Relaxed point defects in HfZrO4 (P-4m2)

Each is one defect in a periodic cell, named by the atoms that it adds and removes. Nearby atoms may have rearranged, and its site needn't be the most stable one. Unless it was free, the lattice is the bulk crystal's, which may come from another functional.

N in place of one O atom (Hf10NO39Zr10, atomic moments summing to 0.7 μB), loosely relaxed in r2SCAN:
60
Lattice="3.5888 7.1776 -5.2149 3.5888 7.1776 5.2149 7.1776 -3.5888 -5.2149" pbc="T T T"
Zr 8.98 1.817 -7.843
Zr 9.009 5.411 -7.774
O 7.179 5.373 -6.787
O 10.783 5.382 -6.705
O 8.971 0.016 -6.252
O 8.99 3.584 -6.24
O 8.983 7.17 -6.236
O 12.563 7.191 -6.237
Hf 7.17 0.014 -5.26
Hf 7.188 3.571 -5.244
Hf 7.188 7.156 -5.209
Hf 10.78 7.174 -5.202
N 7.166 -1.808 -4.157
O 7.183 1.781 -4.216
O 3.592 5.385 -4.213
O 7.213 5.355 -4.213
O 10.768 5.378 -4.183
O 7.218 8.957 -4.216
O 10.779 8.986 -4.221
O 5.316 0.005 -3.652
O 5.382 3.58 -3.67
O 8.995 3.561 -3.659
O 5.456 7.157 -3.655
O 8.988 7.167 -3.655
O 12.547 7.19 -3.657
O 12.556 10.818 -3.673
Zr 5.382 1.799 -2.613
Zr 8.976 1.754 -2.627
Zr 5.395 5.36 -2.609
Zr 8.982 5.359 -2.631
Zr 5.382 8.919 -2.563
Zr 8.97 8.971 -2.636
O 3.589 1.807 -1.578
O 7.177 1.785 -1.594
O 3.597 5.385 -1.592
O 7.192 5.358 -1.58
O 10.769 5.379 -1.579
O 7.188 8.98 -1.57
O 10.77 9.007 -1.6
O 1.814 -0.003 -1.028
O 5.388 3.587 -1.036
O 8.984 3.56 -1.04
O 5.389 7.166 -1.019
O 8.967 7.179 -1.028
O 8.978 10.765 -1.028
Hf 3.591 3.559 -0.022
Hf 7.191 3.603 -0.015
Hf 3.595 7.162 0.021
Hf 7.185 7.179 0.005
Hf 7.184 10.767 -0.021
O 3.566 5.344 0.994
O 7.13 5.388 0.994
O 7.143 8.98 1.003
O 1.77 3.511 1.546
O 5.385 3.58 1.546
O 5.348 7.171 1.562
Zr 5.405 5.364 2.582
Zr 5.381 8.977 2.589
O 3.6 5.353 3.613
Hf 3.611 7.139 5.162

N in place of one O atom (Hf24NO95Zr24, charge -1), loosely relaxed in r2SCAN:
144
Lattice="0 -7.1776 -10.4298 7.1776 10.7664 0 7.1776 -10.7664 0" pbc="T T T"
Hf 3.594 -10.766 -10.428
Hf 3.585 -3.597 -10.424
Hf 7.179 -3.584 -10.418
Hf 10.772 -3.597 -10.422
Hf 7.179 -0.001 -10.424
O 7.178 -16.149 -9.422
O 7.177 -12.564 -9.437
O 3.593 -8.969 -9.43
O 7.179 -8.975 -9.43
O 10.763 -8.969 -9.43
O 3.634 -5.384 -9.438
O 7.178 -5.383 -9.427
O 10.722 -5.385 -9.438
O 3.593 -1.795 -9.424
O 7.177 -1.789 -9.404
O 10.763 -1.795 -9.423
O 7.179 1.799 -9.434
O 5.384 -10.769 -8.864
O 8.973 -10.768 -8.865
O 1.798 -7.171 -8.862
O 5.392 -7.182 -8.853
O 8.964 -7.182 -8.852
O 12.56 -7.172 -8.863
O 1.798 -3.593 -8.864
O 12.557 -3.594 -8.861
O 5.383 0.004 -8.86
O 8.974 0.004 -8.86
O 5.391 -3.582 -8.848
O 8.965 -3.582 -8.847
Zr 5.38 -12.571 -7.821
Zr 8.979 -12.569 -7.824
Zr 5.389 -8.979 -7.828
Zr 8.968 -8.979 -7.827
Zr 1.735 -5.382 -7.785
Zr 5.366 -5.384 -7.819
Zr 8.991 -5.383 -7.819
Zr 12.622 -5.383 -7.784
Zr 5.39 -1.785 -7.82
Zr 8.967 -1.785 -7.819
Zr 5.378 1.806 -7.823
Zr 8.976 1.808 -7.821
O 7.181 -12.525 -6.816
O 3.605 -8.994 -6.8
O 7.179 -8.971 -6.795
O 10.753 -8.993 -6.798
O 3.576 -5.386 -6.773
O 7.178 -5.383 -6.798
O 10.78 -5.379 -6.772
O 3.602 -1.771 -6.795
O 7.178 -1.793 -6.782
O 10.754 -1.771 -6.795
O 7.176 1.76 -6.813
N 7.179 5.383 -6.699
O 5.385 -10.77 -6.225
O 8.972 -10.768 -6.225
O 5.385 -7.179 -6.225
O 8.971 -7.177 -6.226
O 5.385 -3.588 -6.223
O 8.971 -3.587 -6.221
O 1.818 -3.515 -6.222
O 12.543 -3.511 -6.217
O 5.385 0.004 -6.221
O 8.971 0.006 -6.221
O 5.361 3.517 -6.22
O 8.992 3.512 -6.217
Hf 7.178 -10.802 -5.218
Hf 3.593 -7.174 -5.214
Hf 7.178 -7.184 -5.219
Hf 10.76 -7.174 -5.213
Hf 3.596 -3.59 -5.213
Hf 7.179 -3.579 -5.214
Hf 10.765 -3.591 -5.214
Hf 3.589 0 -5.227
Hf 7.178 0.036 -5.212
Hf 10.768 0 -5.228
Hf 7.175 3.665 -5.247
Hf 7.182 7.101 -5.247
O 7.177 -12.582 -4.216
O 7.178 -8.984 -4.216
O 3.614 -5.381 -4.2
O 7.178 -5.383 -4.215
O 10.742 -5.384 -4.199
O 3.6 -1.792 -4.211
O 7.178 -1.78 -4.211
O 10.755 -1.791 -4.21
O 3.579 1.793 -4.213
O 7.178 1.818 -4.213
O 10.778 1.792 -4.213
O 7.177 5.383 -4.107
O 5.396 -7.181 -3.642
O 8.96 -7.182 -3.642
O 1.817 -3.603 -3.643
O 5.395 -3.583 -3.64
O 8.961 -3.584 -3.64
O 12.532 -3.604 -3.639
O 1.793 -0.009 -3.646
O 5.384 0.011 -3.641
O 8.971 0.011 -3.64
O 12.563 -0.008 -3.646
O 5.358 3.604 -3.641
O 9.003 3.606 -3.637
Zr 5.385 -8.98 -2.615
Zr 8.97 -8.98 -2.614
Zr 5.383 -5.383 -2.612
Zr 8.973 -5.383 -2.612
Zr 1.79 -1.805 -2.623
Zr 5.385 -1.785 -2.61
Zr 8.972 -1.786 -2.611
Zr 12.566 -1.806 -2.623
Zr 5.391 1.808 -2.619
Zr 8.966 1.809 -2.62
Zr 5.388 5.384 -2.585
Zr 8.968 5.385 -2.585
O 7.178 -8.976 -1.578
O 3.596 -5.38 -1.567
O 7.178 -5.383 -1.58
O 10.76 -5.381 -1.567
O 3.587 -1.797 -1.583
O 7.178 -1.793 -1.577
O 10.769 -1.798 -1.582
O 3.59 1.796 -1.587
O 7.178 1.8 -1.576
O 10.766 1.795 -1.586
O 7.178 8.967 -1.582
O 7.178 5.386 -1.529
O 5.385 -7.181 -1.012
O 8.971 -7.182 -1.013
O 5.385 -3.585 -1.012
O 8.971 -3.586 -1.012
O 1.795 0.001 -1.014
O 5.384 0 -1.01
O 8.971 0.001 -1.011
O 12.561 0 -1.015
O 5.384 3.591 -1.004
O 8.973 3.592 -1.002
O 5.383 7.177 -1.006
O 8.974 7.178 -1.008
Hf 7.178 -7.179 0
Hf 7.178 -3.592 -0.004
Hf 10.763 -3.588 0
Hf 0 0.002 0
Hf 3.588 0.008 0
Hf 7.178 0.002 0
Hf 10.767 0.008 -0.001

N in place of one O atom (Hf24NO95Zr24, charge +1), relaxed in r2SCAN:
144
Lattice="0 -7.1776 -10.4298 7.1776 10.7664 0 7.1776 -10.7664 0" pbc="T T T"
Hf 7.179 -14.376 -10.384
Hf 3.603 -10.76 -10.406
Hf 7.179 -10.785 -10.397
Hf 10.756 -10.759 -10.404
Hf 7.179 -7.188 -10.413
Hf 3.579 -3.597 -10.406
Hf 10.78 -3.596 -10.406
Hf 7.179 3.601 -10.403
O 7.173 -1.775 -9.506
O 7.186 -12.582 -9.393
O 3.607 -8.965 -9.401
O 7.184 -8.988 -9.403
O 10.752 -8.96 -9.402
O 3.644 -5.392 -9.415
O 7.179 -5.373 -9.415
O 10.713 -5.391 -9.415
O 3.591 -1.795 -9.39
O 10.765 -1.793 -9.388
O 7.171 1.807 -9.408
O 7.179 -16.153 -9.334
O 1.825 -7.171 -8.867
O 12.53 -7.167 -8.868
O 1.837 -3.605 -8.856
O 5.396 -3.579 -8.86
O 8.954 -3.575 -8.859
O 12.525 -3.602 -8.856
O 5.371 0.018 -8.869
O 8.974 0.018 -8.869
O 5.39 -10.777 -8.847
O 8.98 -10.775 -8.848
O 5.419 -7.188 -8.845
O 8.945 -7.184 -8.846
Zr 5.38 -1.771 -7.851
Zr 5.345 -12.579 -7.803
Zr 9.012 -12.58 -7.807
Zr 5.392 -8.986 -7.82
Zr 8.969 -8.984 -7.823
Zr 1.823 -5.393 -7.793
Zr 5.398 -5.378 -7.844
Zr 8.959 -5.377 -7.843
Zr 12.535 -5.393 -7.791
Zr 8.977 -1.769 -7.847
Zr 5.348 1.812 -7.82
Zr 9.012 1.81 -7.816
O 7.179 -12.578 -6.774
O 3.622 -9.028 -6.775
O 7.181 -8.966 -6.753
O 10.738 -9.025 -6.775
O 3.612 -5.381 -6.757
O 7.179 -5.385 -6.769
O 10.746 -5.382 -6.756
O 7.177 -1.792 -6.808
O 3.628 -1.739 -6.772
O 10.73 -1.738 -6.77
O 7.179 1.819 -6.786
N 7.179 5.385 -6.729
O 5.399 -10.778 -6.204
O 8.96 -10.776 -6.206
O 5.389 -7.182 -6.218
O 8.97 -7.179 -6.218
O 5.391 -3.589 -6.229
O 8.967 -3.587 -6.229
O 1.845 -3.505 -6.233
O 12.51 -3.505 -6.233
O 5.398 0.015 -6.22
O 8.959 0.014 -6.218
O 5.335 3.516 -6.241
O 9.025 3.513 -6.241
Hf 7.177 -14.093 -5.262
Hf 7.177 -0.104 -5.252
Hf 7.181 3.33 -5.268
Hf 7.182 -10.658 -5.233
Hf 3.613 -7.158 -5.224
Hf 7.18 -7.163 -5.211
Hf 10.747 -7.156 -5.227
Hf 3.616 -3.605 -5.23
Hf 7.178 -3.61 -5.224
Hf 10.74 -3.605 -5.226
Hf 3.593 0.003 -5.181
Hf 10.765 0.001 -5.176
O 7.18 5.385 -5.249
O 7.177 -12.384 -4.152
O 7.176 -8.94 -4.152
O 3.514 -5.381 -4.159
O 7.177 -5.381 -4.181
O 10.844 -5.382 -4.159
O 3.489 -1.857 -4.196
O 10.869 -1.86 -4.194
O 7.18 -1.825 -4.19
O 7.182 1.618 -4.162
O 3.689 1.862 -4.198
O 10.667 1.862 -4.198
O 5.361 -7.162 -3.634
O 8.991 -7.161 -3.634
O 1.544 -3.641 -3.64
O 5.362 -3.601 -3.641
O 8.997 -3.603 -3.641
O 12.815 -3.641 -3.64
O 5.278 -0.046 -3.627
O 9.086 -0.049 -3.624
O 1.9 0.052 -3.62
O 12.451 0.051 -3.616
O 5.634 3.643 -3.645
O 8.724 3.643 -3.645
Zr 5.381 -8.955 -2.566
Zr 8.978 -8.953 -2.567
Zr 5.41 -5.379 -2.587
Zr 8.95 -5.379 -2.585
Zr 1.79 -1.795 -2.622
Zr 5.377 -1.808 -2.575
Zr 8.984 -1.81 -2.573
Zr 12.567 -1.797 -2.62
Zr 5.392 1.799 -2.622
Zr 8.967 1.795 -2.623
Zr 5.299 5.384 -2.547
Zr 9.058 5.383 -2.548
O 7.179 5.382 -1.743
O 3.581 -1.801 -1.555
O 7.18 -1.78 -1.562
O 10.778 -1.805 -1.555
O 3.599 1.804 -1.561
O 7.18 1.835 -1.558
O 10.759 1.807 -1.56
O 7.179 8.935 -1.553
O 7.179 -8.986 -1.522
O 3.641 -5.382 -1.518
O 7.179 -5.381 -1.545
O 10.717 -5.383 -1.519
O 5.4 -7.195 -0.991
O 8.958 -7.197 -0.991
O 5.397 -3.574 -0.995
O 8.962 -3.576 -0.995
O 1.787 -0.008 -1.006
O 5.393 0.009 -1.008
O 8.968 0.009 -1.008
O 12.57 -0.007 -1.005
O 5.36 3.623 -1.017
O 8.997 3.625 -1.015
O 5.359 7.15 -1.015
O 8.999 7.151 -1.015
Hf 3.59 0.001 -0.005
Hf 10.768 0.003 -0.004
Hf 7.18 3.581 -0.033
Hf 7.179 7.223 -0.032

N in place of one O atom (Hf24NO95Zr24, charge +2, atomic moments summing to 0.7 μB), relaxed in r2SCAN:
144
Lattice="0 -7.1776 -10.4298 7.1776 10.7664 0 7.1776 -10.7664 0" pbc="T T T"
Hf 7.179 -14.376 -10.389
Hf 3.605 -10.763 -10.401
Hf 7.179 -10.778 -10.385
Hf 10.753 -10.761 -10.399
Hf 7.177 -7.184 -10.409
Hf 3.579 -3.581 -10.411
Hf 10.779 -3.583 -10.413
Hf 7.178 3.59 -10.407
O 7.174 -1.784 -9.493
O 7.18 -16.159 -9.35
O 7.179 -12.583 -9.373
O 3.61 -8.972 -9.392
O 7.18 -8.978 -9.395
O 10.749 -8.969 -9.392
O 3.608 -5.391 -9.409
O 7.177 -5.369 -9.398
O 10.748 -5.392 -9.409
O 3.586 -1.788 -9.382
O 10.768 -1.789 -9.382
O 7.178 1.801 -9.382
O 1.829 -7.183 -8.877
O 5.4 -7.178 -8.852
O 8.956 -7.176 -8.853
O 12.532 -7.185 -8.876
O 1.83 -3.592 -8.861
O 5.38 -3.585 -8.866
O 8.973 -3.584 -8.865
O 12.526 -3.596 -8.863
O 5.378 0.011 -8.861
O 8.975 0.01 -8.859
O 5.394 -10.774 -8.838
O 8.966 -10.772 -8.839
Zr 1.904 -5.394 -7.861
Zr 12.453 -5.399 -7.859
Zr 5.361 -12.574 -7.802
Zr 8.998 -12.57 -7.799
Zr 5.374 -8.975 -7.815
Zr 8.979 -8.974 -7.817
Zr 5.414 -5.377 -7.845
Zr 8.942 -5.376 -7.844
Zr 5.371 -1.782 -7.843
Zr 8.99 -1.781 -7.84
Zr 5.36 1.798 -7.814
Zr 8.995 1.799 -7.816
O 3.594 -8.974 -6.767
O 7.178 -8.954 -6.754
O 10.759 -8.987 -6.767
O 3.62 -5.377 -6.763
O 7.178 -5.387 -6.756
O 10.736 -5.388 -6.763
O 3.606 -1.777 -6.763
O 7.178 -1.806 -6.802
O 10.755 -1.792 -6.762
N 7.179 5.388 -6.76
O 7.177 -12.533 -6.723
O 7.18 1.773 -6.734
O 12.571 -3.552 -6.25
O 5.39 3.553 -6.256
O 8.961 3.562 -6.261
O 5.379 -10.743 -6.204
O 8.972 -10.748 -6.206
O 5.382 -7.175 -6.219
O 8.971 -7.178 -6.219
O 5.389 -3.593 -6.228
O 8.971 -3.595 -6.226
O 1.791 -3.538 -6.243
O 5.385 -0.015 -6.218
O 8.977 -0.022 -6.216
O 7.179 5.386 -5.374
Hf 7.177 -10.628 -5.252
Hf 7.18 -0.136 -5.268
Hf 7.18 -14.026 -5.183
Hf 3.588 -7.159 -5.24
Hf 7.174 -7.159 -5.217
Hf 10.76 -7.158 -5.241
Hf 3.601 -3.606 -5.243
Hf 7.181 -3.618 -5.225
Hf 10.763 -3.606 -5.242
Hf 3.592 0 -5.153
Hf 7.176 3.262 -5.191
Hf 10.765 0 -5.146
O 3.468 -5.379 -4.171
O 7.177 -5.384 -4.171
O 10.888 -5.385 -4.171
O 3.453 -1.873 -4.192
O 10.903 -1.873 -4.194
O 7.181 -1.841 -4.177
O 3.726 1.873 -4.198
O 10.629 1.872 -4.2
O 7.175 -12.325 -4.11
O 7.175 -8.927 -4.148
O 7.182 1.559 -4.124
O 5.334 -7.155 -3.645
O 9.021 -7.157 -3.644
O 1.496 -3.636 -3.627
O 5.335 -3.609 -3.647
O 9.023 -3.612 -3.647
O 12.851 -3.635 -3.634
O 5.251 -0.07 -3.621
O 9.111 -0.071 -3.616
O 1.928 0.07 -3.617
O 12.422 0.07 -3.611
O 5.68 3.638 -3.636
O 8.686 3.638 -3.642
Zr 5.381 -8.939 -2.564
Zr 8.977 -8.94 -2.565
Zr 5.412 -5.382 -2.586
Zr 8.946 -5.383 -2.584
Zr 1.794 -1.773 -2.599
Zr 5.38 -1.826 -2.569
Zr 8.976 -1.828 -2.569
Zr 12.564 -1.773 -2.597
Zr 5.386 1.774 -2.602
Zr 8.969 1.773 -2.603
Zr 5.302 5.384 -2.54
Zr 9.055 5.383 -2.54
O 7.178 5.382 -1.719
O 7.179 -1.783 -1.552
O 3.595 1.796 -1.552
O 10.762 1.8 -1.552
O 7.178 -8.988 -1.526
O 3.642 -5.391 -1.516
O 7.179 -5.383 -1.537
O 10.716 -5.393 -1.516
O 3.587 -1.789 -1.542
O 10.769 -1.789 -1.543
O 7.178 1.84 -1.541
O 7.179 8.929 -1.531
O 5.401 -7.196 -0.999
O 8.957 -7.198 -0.997
O 5.397 -3.577 -0.992
O 8.961 -3.578 -0.993
O 1.785 -0.021 -1.011
O 5.397 0.02 -1.01
O 8.959 0.021 -1.009
O 12.571 -0.02 -1.008
O 5.356 3.623 -1.019
O 9 3.624 -1.02
O 5.351 7.15 -1.012
O 9.006 7.148 -1.01
Hf 3.592 -0.014 -0.011
Hf 10.763 -0.014 -0.012
Hf 7.179 3.586 -0.039
Hf 7.179 7.213 -0.026
